Relaxed structures: amorphous SiO2/HfO2 with an oxide layer of 75% Nb and 25% Ce

Each slab has the added oxide between SiO2 below and HfO2 above. Learned potentials melted, quenched and relaxed it. DFT then relaxed only its middle, for up to 12 steps.

A slab (Ce2Hf24Nb6O115Si24), relaxed in r2SCAN:
171
Lattice="10.5 0 0 0 10.5 0 0 0 29" pbc="T T F"
O 1.223 1.496 5.036
O 0.797 4.043 5.029
O 8.543 4.627 5.005
O 10.306 6.548 5.027
O 3.434 2.932 5.32
O 5.775 4.204 5.266
O 0.224 9.252 5.365
Si 10.056 5 5.509
Si 1.808 2.898 5.645
Si 1.114 0.074 5.817
Si 7.151 4.893 5.829
O 6.842 6.506 5.861
O 2.092 7.518 5.857
Si 0.482 7.724 5.909
O 2.669 10.062 5.871
Si 4.738 3.371 6.223
O 4.549 8.046 6.167
Si 3.081 8.616 6.505
Si 5.918 7.465 6.798
O 5.706 2.26 6.993
O 10.038 4.964 7.141
O 0.391 0.531 7.186
O 1.788 3.089 7.283
O 7.397 4.171 7.276
O 6.677 8.809 7.28
O 8.363 1.619 7.371
O 4.088 4.281 7.419
O 0.072 7.45 7.485
Si 7.131 2.637 7.76
Si 9.507 0.617 7.993
O 1.87 5.605 8.144
O 5.611 6.534 8.09
O 2.691 8.867 8.07
O 8.942 9.605 8.098
Si 2.647 4.184 8.155
Si 0.286 5.98 8.165
Si 7.537 9.067 8.626
O 6.636 10.406 9.096
O 7.28 2.756 9.384
O 9.682 1.04 9.549
O 2.987 3.318 9.489
O 3.098 0.466 9.631
Si 5.706 7.131 9.632
Si 3.166 9.276 9.56
O 10.473 6.196 9.713
O 7.207 7.878 9.679
O 4.466 8.198 9.752
Si 3.452 1.954 10.271
O 5.082 1.851 10.384
Si 6.102 0.554 10.477
O 8.644 4.799 10.529
O 2.137 8.844 10.725
Si 7.86 3.419 10.754
O 5.694 6.08 10.885
Si 9.075 0.947 11.067
Si 10.039 5.42 11.059
O 5.056 10.038 11.185
O 7.49 0.563 11.316
O 0.681 4.275 11.396
O 8.975 2.506 11.517
O 2.667 2.367 11.693
O 6.588 3.738 11.68
O 10.039 10.453 11.87
Si 6.131 5.19 12.22
O 9.875 6.449 12.28
Si 1.736 3.532 12.364
O 3.642 7.228 12.483
Ce 0.977 8.97 12.516
Nb 4.596 8.959 12.627
O 7.41 5.81 13.017
O 6.251 8.315 13.017
O 2.557 4.75 13.139
O 5.063 4.858 13.392
O 2.816 9.951 13.377
Si 2.755 6.366 13.517
O 5.305 0.012 13.732
O 1.034 2.792 13.654
O 1.427 7.195 13.775
O 9.665 8.457 13.945
Nb 8.77 6.598 14.038
O 0.118 0.265 14.552
O 4.04 2.291 14.594
O 4.385 8.491 14.703
O 7.977 10.37 14.769
Hf 6.434 9.169 14.947
Hf 3.774 0.287 15.022
Nb 4.124 4.077 14.95
O 3.468 6.178 15.012
Si 9.41 9.712 14.954
O 7.631 7.526 15.174
Nb 0.667 1.924 15.267
O 9.376 5.383 15.279
O 9.58 2.552 15.874
O 2.584 4.052 16.116
O 2.124 1.112 16.167
O 5.423 4.35 16.266
Nb 3.833 7.649 16.306
O 5.364 10.432 16.289
O 2.659 9.125 16.403
O 9.638 9.281 16.482
O 5.529 8.047 16.939
Ce 9.286 4.286 17.271
O 7.212 2.919 17.696
O 0.641 3.283 17.757
O 3.526 6.312 17.76
O 0.48 5.841 17.923
O 0.348 0.76 18.043
O 7.36 5.564 17.992
O 3.923 0.868 18.132
Hf 2.187 4.59 18.061
Hf 2.147 10.247 18.086
O 7.472 0.093 18.223
Nb 5.949 4.213 18.153
Hf 9.407 9.818 18.338
Hf 5.475 9.898 18.287
O 4.064 3.761 18.366
O 0.819 8.817 18.848
O 3.619 8.89 18.823
O 8.914 8.065 19.123
O 9.12 3.033 19.381
Hf 7.497 1.751 19.5
Hf 0.288 6.995 19.522
O 5.95 8.223 19.511
Hf 0.413 2.109 19.56
Hf 7.426 6.838 19.584
Hf 4.077 7.125 19.584
Hf 3.914 2.14 19.655
O 2.118 3.259 19.749
O 5.88 3.048 19.777
O 5.599 5.694 19.907
O 5.644 0.566 20.032
O 2.16 0.683 20.008
O 2.207 6.107 19.974
O 9.232 0.561 20.076
O 9.188 5.798 20.108
O 0.422 1.747 21.687
O 3.929 1.743 21.682
O 7.434 1.744 21.682
O 0.432 6.999 21.696
O 3.938 6.998 21.687
O 7.433 6.997 21.691
O 0.43 4.473 21.885
O 3.933 4.47 21.873
O 7.432 4.469 21.882
O 0.428 9.719 21.888
O 3.929 9.718 21.881
O 7.432 9.716 21.883
Hf 2.179 0.336 22.17
Hf 5.681 0.332 22.164
Hf 9.178 0.336 22.171
Hf 2.183 5.589 22.171
Hf 5.683 5.587 22.17
Hf 9.18 5.588 22.177
Hf 0.428 3 23.271
Hf 3.931 3.001 23.264
Hf 7.429 2.996 23.268
Hf 3.931 8.249 23.274
Hf 7.43 8.248 23.278
Hf 0.43 8.252 23.281
O 2.178 1.708 23.638
O 5.681 1.704 23.634
O 9.176 1.705 23.645
O 2.189 6.957 23.646
O 5.681 6.954 23.647
O 2.184 4.149 23.693
O 5.678 4.146 23.694
O 9.178 4.147 23.701
O 9.179 6.956 23.653
O 2.18 9.4 23.701
O 5.68 9.398 23.697
O 9.178 9.399 23.706

A slab (Ce2Hf24Nb6O115Si24), relaxed in r2SCAN:
171
Lattice="10.5 0 0 0 10.5 0 0 0 30" pbc="T T F"
O 5.078 5.465 5.44
O 4.267 8.167 5.387
O 4.216 2.88 5.515
O 3.462 0.288 5.63
O 9.48 2.924 5.827
O 1.594 2.156 5.909
O 6.843 3.628 5.879
O 1.657 8.867 6.026
Si 5.261 3.991 6.14
Si 5.203 6.975 6.066
Si 3.259 9.254 6.137
Si 3.172 1.799 6.186
O 6.788 7.422 6.168
O 10.28 0.239 6.262
O 8.656 5.58 6.349
O 9.494 8.159 6.398
Si 0.085 1.847 6.458
Si 8.335 3.964 6.454
Si 0.212 9.227 6.749
Si 8.275 7.118 6.83
O 4.516 6.729 7.505
O 3.715 9.208 7.707
O 3.427 1.845 7.797
O 4.916 3.97 7.752
O 8.313 3.641 8.034
O 0.013 2.103 8.059
O 0.502 9.185 8.367
O 8.092 7.309 8.45
Si 3.869 7.798 8.505
Si 4.4 2.756 8.726
Si 9.313 2.744 8.928
O 2.362 7.375 8.933
O 5.733 1.923 9.12
O 0.107 6.531 9.154
Si 0.921 7.941 9.37
O 8.42 1.592 9.579
O 6.62 10.16 9.648
O 4.829 8.132 9.748
O 10.046 3.87 9.883
Si 7.574 6.734 9.93
Si 6.896 1.212 9.977
O 3.44 3.085 9.95
O 6.261 5.738 10.052
Si 10.262 5.418 10.295
Si 5.949 8.992 10.522
O 8.815 6.057 10.794
O 7.196 8.017 10.847
O 0.801 8.441 10.92
O 3.677 5.814 11.242
Si 5.3 5.434 11.393
O 0.934 5.506 11.421
Si 3.817 2.964 11.508
O 6.809 1.505 11.553
O 5.186 3.81 11.658
O 5.25 9.596 11.835
O 4.022 1.485 12.085
O 7.873 3.954 12.073
Si 2.386 5.25 12.117
O 2.629 9.782 12.155
O 2.594 3.636 12.306
Si 1.133 9.188 12.338
Si 4.05 10.418 12.518
Si 7.56 2.481 12.624
O 0.06 10.36 12.621
O 5.981 6.134 12.651
O 9.025 1.864 12.929
Ce 8.019 5.673 13.35
O 2.469 5.825 13.605
Si 9.903 0.821 13.747
O 1.097 8.262 13.663
O 6.636 2.556 13.947
O 4.41 10.495 14.091
O 8.57 7.267 14.34
O 9.817 4.398 14.408
O 4.377 7.78 14.358
O 0.529 1.495 14.699
O 8.885 0.106 14.825
Ce 4.792 2.242 15.001
O 4.577 4.623 15.037
Nb 3.54 6.338 15.121
Si 1.107 8.402 15.302
Nb 5.277 9.177 15.434
O 1.721 9.871 15.714
O 6.328 0.336 15.842
O 7.629 5.253 15.833
O 2.042 7.197 15.874
O 6.583 8.035 15.933
O 10.207 8.329 16.011
O 2.883 2.006 16.127
Nb 9.48 4.161 16.121
Nb 1.33 1.094 16.418
Hf 8.518 7.436 16.42
Nb 8.109 0.55 16.491
O 8.393 2.482 16.552
O 5.648 2.875 16.704
Hf 5.856 4.817 16.676
O 4.164 9.411 16.794
O 4.411 6.321 16.9
O 0.296 3.063 16.971
O 9.839 5.812 17.052
O 10.11 0.614 17.397
O 8.281 9.366 17.381
O 2.262 0.394 18.374
O 7.811 7.024 18.452
O 7.898 1.004 18.637
O 8.14 4.277 18.623
O 5.548 4.861 18.626
Hf 9.329 2.569 18.685
O 2.891 4.879 18.67
O 2.751 7.735 18.799
Hf 3.846 9.515 18.794
O 10.244 7.922 18.954
O 5.25 7.956 19.038
Hf 9.528 5.911 19.149
Nb 4.171 6.209 19.145
Hf 9.506 9.858 19.131
O 0.069 4.031 19.389
O 5.317 0.02 19.56
O 10.351 1.271 19.802
Hf 6.9 7.65 20.153
Hf 1.696 0.798 20.308
Hf 6.711 1.105 20.321
Hf 6.772 4.311 20.251
Hf 1.796 4.443 20.261
Hf 1.405 7.878 20.303
O 5.641 2.725 20.384
O 8.002 9.508 20.528
O 0.51 6.11 20.557
O 5.614 6.09 20.63
O 0.425 9.612 20.605
O 2.554 2.6 20.707
O 8.224 2.681 20.688
O 2.952 9.613 20.707
O 8.216 6.065 20.754
O 3.035 6.161 20.795
O 1.778 0.863 22.4
O 7.028 0.86 22.4
O 1.778 4.361 22.402
O 7.025 4.362 22.402
O 1.778 7.862 22.399
O 7.028 7.858 22.399
O 4.306 0.862 22.601
O 9.558 0.859 22.6
O 4.306 4.364 22.6
O 9.556 4.356 22.601
O 4.307 7.862 22.598
O 9.556 7.859 22.598
Hf 3.195 2.613 22.884
Hf 8.445 2.607 22.886
Hf 3.194 6.114 22.885
Hf 8.445 6.108 22.884
Hf 3.195 9.611 22.885
Hf 8.446 9.61 22.884
Hf 0.534 0.857 23.988
Hf 5.781 0.86 23.987
Hf 0.531 4.356 23.987
Hf 5.78 4.362 23.988
Hf 0.531 7.858 23.986
Hf 5.783 7.86 23.986
O 1.829 2.609 24.358
O 4.635 2.614 24.413
O 7.076 2.609 24.356
O 9.888 2.607 24.412
O 1.829 6.112 24.358
O 4.638 6.114 24.412
O 7.08 6.113 24.359
O 9.889 6.108 24.41
O 1.829 9.609 24.358
O 4.637 9.61 24.412
O 7.078 9.613 24.356
O 9.888 9.608 24.411

A slab (Ce2Hf24Nb6O115Si24), relaxed in r2SCAN:
171
Lattice="10.5 0 0 0 10.5 0 0 0 30" pbc="T T F"
O 6.141 0.869 5.366
O 5.346 5.989 5.545
O 4.824 8.987 5.487
O 6.362 3.542 5.593
O 8.602 1.873 5.653
O 3.577 0.885 5.987
Si 7.016 2.098 5.993
Si 4.957 0.007 6.095
O 0.947 1.643 6.127
O 10.083 3.88 6.116
O 1.465 5.712 6.221
O 9.335 6.486 6.177
Si 5.143 7.518 6.154
Si 9.977 2.309 6.462
Si 5.979 4.816 6.523
O 6.708 7.78 6.635
Si 10.425 5.354 6.673
Si 2.174 0.802 6.807
O 1.809 9.721 6.779
O 3.753 7.246 7.018
Si 7.979 6.825 7.053
O 7.331 5.355 7.242
Si 2.366 6.455 7.372
O 6.782 2.084 7.606
O 5.356 10.391 7.692
O 5.014 4.557 7.803
O 1.222 7.476 7.917
O 9.706 1.882 8.009
Si 1.21 9.049 8.127
O 10.347 5.186 8.288
O 2.41 1.189 8.403
O 8.545 7.534 8.373
O 10.334 9.829 8.402
Si 6.513 0.741 8.463
O 2.702 5.34 8.499
O 7.905 10.429 8.482
Si 9.359 0.531 8.843
Si 4.13 4.897 9.12
O 2.253 9.368 9.391
O 3.904 3.392 9.697
Si 2.533 0.458 9.844
O 6.042 1.413 9.866
Si 0.065 5.315 9.917
O 4.918 5.958 9.967
Si 8.414 7.342 10.036
O 9.218 0.689 10.447
O 9.165 5.956 10.374
Si 4.833 2.342 10.55
O 1.273 6.262 10.523
O 3.741 1.066 10.716
O 9.483 8.514 10.666
O 1.236 0.553 10.845
O 0.138 3.923 10.79
O 7.06 7.273 10.869
Nb 0.234 9.597 11.522
O 5.438 3.35 11.66
Si 8.627 1.052 11.922
Ce 5.619 5.699 11.909
Si 1.964 6.746 11.935
O 8.672 2.633 12.035
O 3.529 6.531 12.123
O 1.489 8.384 12.097
Si 9.973 3.606 12.254
O 7.256 0.477 12.51
O 9.782 0.172 12.783
O 9.358 4.921 12.987
O 1.172 6.059 13.145
O 0.383 2.797 13.319
Si 10.267 5.896 13.927
O 6.096 5.418 14.013
Si 6.996 0.341 14.125
O 9.525 7.31 14.185
O 5.385 0.527 14.305
O 7.588 9.492 14.733
O 7.719 1.574 14.947
Ce 10.286 1.802 15.143
O 2.579 10.361 15.129
O 0.131 5.167 15.317
O 0.018 9.823 15.333
Si 6.576 5.563 15.519
Hf 8.873 8.343 15.74
Nb 4.255 0.611 15.795
O 7.043 7.144 15.8
O 1.562 7.796 15.79
Si 1.49 9.42 15.889
O 3.878 2.326 16.036
O 7.629 4.441 16.04
O 4.496 8.915 16.18
O 1.296 2.268 16.27
O 2.591 5.132 16.683
O 5.403 5.616 16.68
Hf 7.201 2.307 16.83
Nb 1.076 6.193 16.784
O 9.109 2.624 16.987
O 9.455 6.686 17.019
Nb 5.436 7.653 17.011
O 5.746 0.723 17.131
O 9.004 9.847 17.328
O 1.715 9.831 17.459
Hf 2.297 3.411 17.629
Hf 8.887 4.815 17.792
O 0.411 4.487 17.893
O 6.611 8.555 18.115
O 6.95 3.661 18.352
O 1.185 7.079 18.431
O 3.201 1.538 18.546
O 4.434 6.94 18.535
O 4.126 3.856 18.561
O 7.579 1.284 18.706
O 0.46 1.409 18.849
O 7.461 6.076 18.793
Nb 9.335 0.119 18.938
Hf 5.585 5.153 18.99
O 4.029 9.697 18.991
Hf 6.016 10.319 19.132
Nb 2.163 10.479 19.188
O 0.183 9.502 19.629
O 2.03 3.6 19.848
O 9.109 3.846 19.822
O 8.068 9.543 19.891
Hf 3.869 2.648 20.215
Hf 7.402 2.705 20.246
Hf 7.431 7.61 20.203
Hf 0.279 2.784 20.302
Hf 0.706 7.608 20.27
Hf 4 7.947 20.303
O 2.29 9.043 20.532
O 5.661 1.272 20.56
O 5.688 3.803 20.563
O 5.772 8.921 20.596
O 5.684 6.439 20.705
O 9.303 6.87 20.684
O 2.257 1.22 20.805
O 9.167 1.403 20.752
O 2.354 6.548 20.801
O 0.479 2.465 22.394
O 3.973 2.467 22.392
O 7.481 2.465 22.391
O 0.478 7.714 22.389
O 3.973 7.717 22.389
O 7.481 7.715 22.386
O 0.484 5.187 22.584
O 3.981 5.191 22.584
O 7.483 5.189 22.578
O 0.482 10.438 22.583
O 3.981 10.442 22.583
O 7.482 10.44 22.584
Hf 2.231 1.059 22.876
Hf 5.732 1.057 22.875
Hf 9.233 1.056 22.876
Hf 2.231 6.308 22.875
Hf 5.733 6.306 22.87
Hf 9.234 6.306 22.871
Hf 0.482 3.721 23.978
Hf 3.981 3.724 23.975
Hf 7.483 3.723 23.971
Hf 0.481 8.97 23.973
Hf 3.981 8.973 23.973
Hf 7.482 8.969 23.971
O 2.231 2.431 24.348
O 5.731 2.432 24.343
O 9.232 2.429 24.346
O 2.229 7.681 24.344
O 5.732 7.68 24.338
O 9.231 7.678 24.341
O 2.234 4.874 24.405
O 5.735 4.872 24.398
O 9.231 4.872 24.4
O 2.233 10.123 24.402
O 5.731 10.121 24.401
O 9.232 10.119 24.403

A slab (Ce2Hf24Nb6O115Si24), relaxed in r2SCAN:
171
Lattice="10.5 0 0 0 10.5 0 0 0 30" pbc="T T F"
O 1.266 4.502 5.315
O 0.423 7.21 5.423
O 9.204 5.132 5.492
O 2.024 1.841 5.64
O 6.231 4.824 5.68
O 7.524 7.031 5.748
O 1.295 9.807 5.708
O 6.347 9.361 5.83
Si 0.225 5.643 5.879
O 9.134 9.117 5.863
O 3.734 3.728 6.024
Si 2.143 3.384 6.144
Si 7.704 5.474 6.086
Si 0.193 8.676 6.148
O 3.873 10.435 6.232
Si 7.675 8.526 6.31
Si 2.305 0.413 6.374
Si 4.957 4.532 6.708
Si 5.14 9.681 6.905
O 4.251 5.845 7.347
O 0.579 5.734 7.473
O 7.866 5.01 7.635
O 4.654 8.32 7.644
O 1.551 3.405 7.686
O 0.396 8.59 7.74
O 5.615 3.677 7.925
O 7.579 8.41 7.936
O 2.048 0.667 7.957
O 5.914 10.472 8.107
O 7.849 2.363 8.374
Si 4.088 7.032 8.434
Si 7.139 3.821 8.454
Si 1.022 4.642 8.598
O 2.556 7.418 8.784
Si 7.001 9.549 8.93
O 10.056 4.082 9.127
Si 1.189 8.236 9.088
O 8.208 -0.001 9.277
Si 1.995 0.614 9.587
Si 7.665 1.453 9.712
O 4.92 6.665 9.756
O 1.709 9.553 9.901
O 1.599 5.248 9.988
O 0.153 7.47 9.989
O 6.109 1.561 10.124
O 7.621 4.202 10.074
O 3.41 1.175 10.209
O 0.738 1.452 10.199
O 6.458 8.758 10.258
Si 9.249 4.282 10.516
Si 0.61 6.239 10.907
Si 5.502 7.625 10.944
O 8.554 1.6 11.036
Si 4.727 1.775 10.969
O 4.623 3.397 11.215
O 9.62 5.683 11.239
Si 10.16 1.745 11.393
O 10.042 3.348 11.609
O 4.286 8.45 11.634
O 6.142 6.568 12.018
O 1.492 6.798 12.106
O 5.066 1.022 12.376
Nb 5.561 4.595 12.414
O 10.445 0.875 12.682
O 6.68 3.337 13.204
O 2.757 10.454 13.343
Nb 3.784 9.084 13.377
O 8.008 10.007 13.388
Si 1.186 7.292 13.629
O 4.414 4.884 13.652
O 0.143 8.515 13.746
Ce 6.66 1.163 13.794
O 8.399 6.324 14.183
O 2.661 7.74 14.175
O 5.474 9.367 14.239
O 0.554 5.952 14.28
Hf 9.944 10.32 14.272
Ce 7.366 8.137 14.41
Si 9.627 5.604 14.94
O 8.762 1.511 15.01
O 9.358 4.022 14.976
O 0.837 0.632 15.461
O 8.752 9.236 15.789
O 2.661 3.182 15.939
O 6.151 1.066 16.017
Si 9.124 2.77 15.951
O 4.865 5.948 16.375
O 9.731 6.137 16.483
O 6.866 7.642 16.53
Nb 1.827 1.65 16.599
O 1.978 5.843 16.62
Nb 3.509 4.726 16.84
O 10.447 2.655 16.922
O 3.078 0.352 16.969
O 7.941 3.01 17.064
O 5.018 3.365 17.084
O 1.03 8.415 17.069
Si 5.501 7.173 17.271
O 4.348 8.283 17.287
Nb 6.267 2.151 17.453
Nb 0.613 6.661 17.674
Hf 8.329 8.871 17.758
Hf 2.711 9.086 17.904
O 1.665 1.895 18.572
O 3.294 4.75 18.628
O 6.636 9.403 18.598
O 9.409 10.246 18.621
O 5.904 6.62 18.727
O 9.427 7.384 18.726
O 0.583 5.121 18.909
Hf 0.043 3.135 18.986
O 5.776 1.341 19.12
O 2.177 7.398 19.155
O 2.507 10.038 19.675
O 9.197 2.143 19.835
O 6.364 3.976 19.87
Hf 5.933 5.768 20.445
Hf 9.362 0.211 20.533
Hf 2.457 1.52 20.501
Hf 2.334 4.944 20.491
Hf 6.036 9.751 20.467
O 1.265 3.278 20.598
O 3.794 3.163 20.722
Hf 9.425 7.437 20.748
O 4.46 8.582 20.723
O 8.049 8.92 20.735
Hf 5.684 2.421 20.837
O 0.312 8.858 20.848
Hf 2.357 8.37 20.918
O 4.365 0.779 21.21
O 0.703 0.867 21.234
O 7.344 0.891 21.197
O 4.021 5.964 21.171
O 7.723 6.242 21.172
O 0.87 6.312 21.22
O 2.417 4.685 22.816
O 5.921 4.677 22.819
O 9.417 4.68 22.817
O 2.412 9.931 22.816
O 5.918 9.928 22.821
O 9.409 9.931 22.82
O 2.417 1.955 23.018
O 5.918 1.952 23.025
O 9.415 1.956 23.02
O 2.415 7.207 23.002
O 5.914 7.201 23.01
O 9.412 7.205 23.006
Hf 0.664 0.841 23.305
Hf 4.165 0.841 23.312
Hf 7.666 0.838 23.313
Hf 0.664 6.09 23.294
Hf 4.163 6.088 23.3
Hf 7.664 6.086 23.3
Hf 2.417 3.427 24.402
Hf 5.919 3.423 24.407
Hf 9.419 3.426 24.404
Hf 2.413 8.671 24.395
Hf 5.915 8.669 24.4
Hf 9.413 8.67 24.398
O 0.668 2.275 24.833
O 4.167 2.275 24.838
O 7.669 2.273 24.841
O 0.666 4.716 24.767
O 4.165 4.714 24.772
O 7.669 4.714 24.774
O 0.665 7.52 24.822
O 4.162 7.519 24.826
O 7.664 7.517 24.826
O 0.66 9.96 24.77
O 4.16 9.959 24.774
O 7.663 9.958 24.78

A slab (Ce2Hf24Nb6O115Si24), relaxed in r2SCAN:
171
Lattice="10.5 0 0 0 10.5 0 0 0 30" pbc="T T F"
O 4.432 2.27 5.308
O 1.666 3.479 5.425
O 6.175 0.134 5.593
O 7.003 2.709 5.726
O 9.395 3.806 5.652
Si 5.783 1.675 6.035
Si 3.135 2.977 6.041
O 8.606 9.774 5.977
O 6.801 7.912 6.25
O 7.207 5.324 6.268
O 0.163 8.031 6.3
Si 0.353 3.848 6.376
Si 7.929 3.869 6.378
Si 7.053 9.508 6.419
O 0.58 0.2 6.533
O 3.737 4.37 6.606
Si 10.016 9.482 6.716
O 2.503 6.864 6.753
O 2.725 1.775 7.046
O 0.433 5.36 6.993
Si 6.63 6.561 7.155
Si 0.928 6.899 7.206
Si 3.577 5.791 7.352
O 5.041 6.431 7.443
Si 1.262 1.297 7.536
O 0.365 2.667 7.523
O 5.627 1.62 7.669
O 8.175 3.65 7.965
O 6.676 9.743 7.992
O 9.646 9.429 8.284
O 7.392 6.573 8.599
Si 6.426 0.661 8.727
O 2.892 5.455 8.783
O 0.65 7.372 8.761
O 1.536 0.612 8.965
O 7.923 1.244 8.99
Si 8.118 2.853 9.375
Si 10.203 8.498 9.493
O 3.626 2.939 9.706
O 5.305 0.652 9.911
Si 3.561 4.536 9.97
O 3.114 8.866 10.049
Si 7.47 7.181 10.097
Si 2.034 10.086 10.14
O 6.787 3.334 10.191
O 8.923 7.876 10.234
O 5.023 5.205 10.301
O 9.314 3.195 10.415
O 6.164 8.072 10.445
O 0.62 9.353 10.539
Si 4.13 1.594 10.556
O 2.869 0.684 11.036
O 7.404 5.824 10.992
Si 6.362 4.622 11.068
O 2.865 4.954 11.368
Ce 4.299 7.714 11.47
O 4.805 2.205 11.855
O 0.838 3.615 11.945
Si 9.729 3.542 11.964
Si 2.13 4.228 12.626
O 6.091 4.264 12.635
O 9.209 4.957 12.56
O 8.489 7.579 12.874
O 9.279 2.38 12.976
O 5.661 7.333 13.027
O 2.65 7.826 13.125
O 2.95 3.013 13.393
Nb 4.978 2.998 13.572
Si 9.036 6.192 13.602
O 2.182 5.28 13.825
Si 7.087 7.583 13.797
O 5.449 1.37 14.285
O 10.377 6.239 14.508
O 7.667 6.204 14.565
Nb 1.824 7.194 14.644
O 6.926 8.954 14.599
O 8.031 0.872 14.803
O 0.41 0.665 14.89
Nb 9.525 1.948 14.854
O 0.701 3.299 15.08
O 4.459 3.924 15.123
O 0.819 8.585 15.207
Nb 6.356 0.147 15.448
Nb 2.515 3.736 15.531
O 8.745 3.566 15.655
O 3.115 7.605 16.017
O 4.805 9.658 16.042
O 1.907 5.265 16.384
O 8.948 9.288 16.486
Hf 0.349 10.107 16.526
Ce 10.113 4.749 16.584
O 2.61 2.43 16.829
Si 3.613 8.95 16.823
O 6.383 1.125 16.968
O 9.716 1.356 16.997
O 6.737 7.451 16.993
O 9.41 6.813 17.134
Si 8.258 7.988 17.076
O 2.396 9.998 17.056
O 4.06 8.284 18.297
O 0.139 3.351 18.37
Hf 2.856 1.555 18.639
O 0.826 0.595 18.747
O 4.537 2.86 18.653
O 7.906 2.894 18.678
O 0.876 8.238 18.712
O 8.216 8.275 18.732
O 4.483 0.354 18.768
O 0.885 5.722 18.824
O 4.369 5.743 18.768
Hf 6.139 6.808 18.837
O 7.979 0.438 18.898
Nb 9.526 1.718 18.931
O 7.885 5.697 18.915
Hf 6.187 1.637 18.982
Hf 2.588 6.875 19.089
Hf 9.741 6.946 19.273
O 2.48 3.033 20.034
O 6.086 8.323 20.149
Hf 0.817 4.176 20.203
Hf 4.401 4.213 20.191
Hf 4.383 9.509 20.249
Hf 7.846 4.206 20.283
Hf 7.937 9.536 20.31
Hf 0.926 9.6 20.251
O 9.634 2.96 20.543
O 6.151 3.065 20.521
O 2.709 8.271 20.506
O 2.666 0.325 20.629
O 6.154 0.313 20.711
O 9.686 0.375 20.655
O 2.638 5.542 20.686
O 9.661 5.535 20.75
O 6.088 5.568 20.682
O 9.705 8.363 20.698
O 0.896 4.425 22.373
O 4.395 4.428 22.371
O 7.904 4.427 22.373
O 0.897 9.675 22.372
O 4.398 9.679 22.372
O 7.905 9.675 22.373
O 0.896 1.704 22.569
O 4.393 1.706 22.565
O 7.894 1.704 22.57
O 0.893 6.953 22.572
O 4.393 6.955 22.569
O 7.89 6.953 22.571
Hf 2.644 0.592 22.856
Hf 6.143 0.594 22.857
Hf 9.645 0.591 22.856
Hf 2.642 5.843 22.858
Hf 6.141 5.842 22.859
Hf 9.642 5.841 22.859
Hf 0.896 3.177 23.957
Hf 4.394 3.178 23.956
Hf 7.897 3.177 23.957
Hf 0.894 8.428 23.958
Hf 4.394 8.428 23.957
Hf 7.894 8.427 23.958
O 2.644 4.473 24.33
O 6.145 4.471 24.328
O 9.646 4.472 24.332
O 2.643 9.723 24.329
O 6.146 9.722 24.327
O 9.646 9.721 24.33
O 2.646 2.031 24.382
O 6.142 2.032 24.381
O 9.646 2.031 24.38
O 2.644 7.283 24.383
O 6.14 7.281 24.385
O 9.641 7.281 24.382
